Relaxed structures: Pm-3m FeNi3(110) on Fm-3m CaO(100)

2 cells of FeNi3(110) on 3 of CaO(100), with [001] along [011]; the film is strained by +2.6% and −3.3% in the plane and +0.4% along its normal. The learned potential PET-MAD placed the film on the substrate, for up to three pairs of terminations. DFT then relaxed up to 6 Å on each side of the interface, with the rest of the substrate held and the rest of the film rigid, and the same atoms of each slab alone.

The interface (24 Ca, 10 Fe, 30 Ni and 24 O atoms), relaxed in r2SCAN+rVV10:
88
Lattice="3.3892 0 0 0 10.1675 0 0 0 43.2" pbc="T T F"
Ca 1.695 1.692 6.61
O 3.389 3.386 6.641
Ca 1.695 5.081 6.61
O 3.389 6.775 6.641
Ca 1.695 8.47 6.61
O 3.389 10.165 6.641
O 1.694 1.694 8.986
Ca 0.001 3.388 8.976
O 1.694 5.084 8.986
Ca 0.001 6.777 8.976
O 1.694 8.473 8.986
Ca 0.001 10.166 8.976
O 0 0 11.368
Ca 1.695 1.695 11.368
O 0 3.389 11.368
Ca 1.695 5.084 11.368
O 0 6.778 11.368
Ca 1.695 8.473 11.368
Ca 0 0 13.764
O 1.695 1.695 13.764
Ca 0 3.389 13.764
O 1.695 5.084 13.764
Ca 0 6.778 13.764
O 1.695 8.473 13.764
O 0 0 16.161
Ca 1.695 1.695 16.161
O 0 3.389 16.161
Ca 1.695 5.084 16.161
O 0 6.778 16.161
Ca 1.695 8.473 16.161
Ca 0 0 18.557
O 1.695 1.695 18.557
Ca 0 3.389 18.557
O 1.695 5.084 18.557
Ca 0 6.778 18.557
O 1.695 8.473 18.557
Ca 1.695 1.659 20.887
O 0 3.367 20.914
O 0 10.127 20.912
Ca 1.695 5.054 20.978
O 0 6.744 21.023
Ca 1.695 8.441 20.976
O 1.695 1.622 23.171
Ca 0.001 0.032 23.29
Ca 0.001 3.221 23.273
O 1.695 4.893 23.392
O 1.695 8.507 23.364
Ca 0.001 6.704 23.485
Ni 1.695 1.536 25.285
Fe 1.695 4.252 25.403
Fe 1.695 8.924 25.361
Ni 1.696 6.569 25.745
Ni 0.001 0.17 26.48
Ni 0.001 2.804 26.502
Ni 0.001 5.276 26.715
Ni 0.001 7.855 26.678
Fe 1.696 1.466 27.735
Ni 1.696 3.98 27.873
Ni 1.696 9.12 27.853
Fe 1.696 6.555 28.026
Ni 0.001 0.207 29.088
Ni 0.001 2.703 29.092
Ni 0.001 5.236 29.184
Ni 0.001 7.848 29.173
Ni 1.696 1.449 30.353
Fe 1.696 3.966 30.377
Ni 1.696 6.536 30.421
Fe 1.696 9.102 30.37
Ni 0.001 0.178 31.638
Ni 0.001 2.72 31.638
Ni 0.001 5.262 31.638
Ni 0.001 7.804 31.638
Fe 1.696 1.449 32.882
Ni 1.696 3.991 32.882
Fe 1.696 6.533 32.882
Ni 1.696 9.075 32.882
Ni 0.001 0.178 34.126
Ni 0.001 2.72 34.126
Ni 0.001 5.262 34.126
Ni 0.001 7.804 34.126
Ni 1.696 1.449 35.37
Fe 1.696 3.991 35.37
Ni 1.696 6.533 35.37
Fe 1.696 9.075 35.37
Ni 0.001 0.178 36.614
Ni 0.001 2.72 36.614
Ni 0.001 5.262 36.614
Ni 0.001 7.804 36.614

The strained slab of Pm-3m FeNi3(110) alone (10 Fe and 30 Ni atoms), relaxed in r2SCAN+rVV10:
40
Lattice="3.3892 0 0 0 10.1675 0 0 0 25.6" pbc="T T F"
Ni 1.697 1.424 7.271
Fe 1.697 3.966 7.257
Ni 1.697 6.508 7.271
Fe 1.697 9.05 7.257
Ni 0.002 0.149 8.371
Ni 0.002 2.7 8.372
Ni 0.002 5.232 8.371
Ni 0.002 7.784 8.372
Fe 1.697 1.425 9.672
Ni 1.697 3.966 9.656
Fe 1.697 6.508 9.672
Ni 1.697 9.05 9.656
Ni 0.002 0.153 10.919
Ni 0.002 2.697 10.919
Ni 0.002 5.236 10.919
Ni 0.002 7.781 10.919
Ni 1.697 1.426 12.17
Fe 1.697 3.967 12.169
Ni 1.697 6.509 12.17
Fe 1.697 9.051 12.169
Ni 0.002 0.155 13.422
Ni 0.002 2.697 13.422
Ni 0.002 5.239 13.422
Ni 0.002 7.781 13.422
Fe 1.697 1.426 14.666
Ni 1.697 3.968 14.666
Fe 1.697 6.51 14.666
Ni 1.697 9.052 14.666
Ni 0.002 0.155 15.91
Ni 0.002 2.697 15.91
Ni 0.002 5.239 15.91
Ni 0.002 7.781 15.91
Ni 1.697 1.426 17.154
Fe 1.697 3.968 17.154
Ni 1.697 6.51 17.154
Fe 1.697 9.052 17.154
Ni 0.002 0.155 18.398
Ni 0.002 2.697 18.398
Ni 0.002 5.239 18.398
Ni 0.002 7.781 18.398

The interface (24 Ca, 10 Fe, 30 Ni and 24 O atoms), relaxed in r2SCAN+rVV10:
88
Lattice="3.3892 0 0 0 10.1675 0 0 0 43.2" pbc="T T F"
Ca 1.695 1.692 6.645
Ca 1.695 5.081 6.645
Ca 1.695 8.47 6.645
O 3.389 3.386 6.676
O 3.389 6.775 6.676
O 3.389 10.165 6.676
O 1.694 1.694 9.021
Ca 0.001 3.388 9.011
O 1.694 5.084 9.021
Ca 0.001 6.777 9.011
O 1.694 8.473 9.021
Ca 0.001 10.166 9.011
O 0 0 11.402
Ca 1.695 1.695 11.402
O 0 3.389 11.402
Ca 1.695 5.084 11.402
O 0 6.778 11.402
Ca 1.695 8.473 11.402
Ca 0 0 13.799
O 1.695 1.695 13.799
Ca 0 3.389 13.799
O 1.695 5.084 13.799
Ca 0 6.778 13.799
O 1.695 8.473 13.799
O 0 0 16.195
Ca 1.695 1.695 16.195
O 0 3.389 16.195
Ca 1.695 5.084 16.195
O 0 6.778 16.195
Ca 1.695 8.473 16.195
Ca 0 0 18.592
O 1.695 1.695 18.592
Ca 0 3.389 18.592
O 1.695 5.084 18.592
Ca 0 6.778 18.592
O 1.695 8.473 18.592
O 0 0 20.941
Ca 1.694 1.687 20.962
O 0 3.406 20.995
Ca 1.694 5.084 21.003
O 0 6.762 20.995
Ca 1.694 8.48 20.962
Ca 3.389 0 23.336
O 1.694 1.65 23.268
O 1.694 8.517 23.268
Ca 3.389 3.337 23.386
Ca 3.388 6.83 23.387
O 1.694 5.083 23.502
Ni 1.694 1.403 25.278
Ni 1.693 8.764 25.278
Ni 1.694 3.938 25.521
Ni 1.694 6.23 25.522
Ni 3.388 0 26.5
Fe 3.388 2.559 26.544
Fe 3.388 7.608 26.545
Ni 3.388 5.083 26.751
Ni 1.693 1.267 27.778
Ni 1.693 8.9 27.779
Ni 1.693 3.777 27.895
Ni 1.693 6.389 27.895
Fe 3.388 -0.001 29.028
Ni 3.388 2.516 29.095
Fe 3.388 5.083 29.127
Ni 3.388 7.65 29.096
Ni 1.693 1.254 30.319
Ni 1.693 8.912 30.319
Ni 1.693 3.798 30.351
Ni 1.693 6.368 30.351
Ni 3.388 -0.001 31.588
Fe 3.388 2.541 31.588
Ni 3.388 5.083 31.588
Fe 3.388 7.625 31.588
Ni 1.693 1.27 32.832
Ni 1.693 3.812 32.832
Ni 1.693 6.354 32.832
Ni 1.693 8.896 32.832
Fe 3.388 -0.001 34.076
Ni 3.388 2.541 34.076
Fe 3.388 5.083 34.076
Ni 3.388 7.625 34.076
Ni 1.693 1.27 35.32
Ni 1.693 3.812 35.32
Ni 1.693 6.354 35.32
Ni 1.693 8.896 35.32
Ni 3.388 -0.001 36.564
Fe 3.388 2.541 36.564
Ni 3.388 5.083 36.564
Fe 3.388 7.625 36.564

The strained slab of Pm-3m FeNi3(110) alone (10 Fe and 30 Ni atoms), relaxed in r2SCAN+rVV10:
40
Lattice="3.3892 0 0 0 10.1675 0 0 0 25.6" pbc="T T F"
Ni 1.695 1.281 7.26
Ni 1.695 3.805 7.26
Ni 1.695 6.365 7.26
Ni 1.695 8.889 7.26
Ni 0 0.002 8.422
Fe 0 2.543 8.38
Ni 0 5.085 8.422
Fe 0 7.627 8.38
Ni 1.695 1.275 9.681
Ni 1.695 3.812 9.681
Ni 1.695 6.359 9.681
Ni 1.695 8.896 9.681
Fe 0 0.002 10.913
Ni 0 2.543 10.925
Fe 0 5.085 10.913
Ni 0 7.627 10.925
Ni 1.695 1.27 12.17
Ni 1.695 3.817 12.17
Ni 1.695 6.354 12.17
Ni 1.695 8.901 12.17
Ni 0 0.002 13.422
Fe 0 2.543 13.422
Ni 0 5.085 13.422
Fe 0 7.627 13.422
Ni 1.694 1.272 14.666
Ni 1.694 3.814 14.666
Ni 1.694 6.356 14.666
Ni 1.694 8.898 14.666
Fe 0 0.002 15.91
Ni 0 2.543 15.91
Fe 0 5.085 15.91
Ni 0 7.627 15.91
Ni 1.694 1.272 17.154
Ni 1.694 3.814 17.154
Ni 1.694 6.356 17.154
Ni 1.694 8.898 17.154
Ni 0 0.002 18.398
Fe 0 2.543 18.398
Ni 0 5.085 18.398
Fe 0 7.627 18.398
